Relaxed crystal structures

VO (P63/mmc), relaxed in HSEsol:
{"group": "P6_3/mmc", "cell": {"a": 2.899, "c": 5.204}, "sites": [["V", "2a", 0, 0, 0], ["O", "2c", "1/3", "2/3", 0.25]]}

VO (C2/m), relaxed in r2SCAN+U:
{"group": "C2/m", "cell": {"a": 9.368, "b": 4.112, "c": 5.856, "beta": 109.21}, "sites": [["V", "2c", 0, 0, 0.5], ["V", "4i", 0.3362, 0, 0.1682], ["V", "4i", 0.3585, 0, 0.6717], ["O", "2b", 0, 0.5, 0], ["O", "4i", 0.1834, 0, 0.8193], ["O", "4i", 0.1775, 0, 0.3519]]}
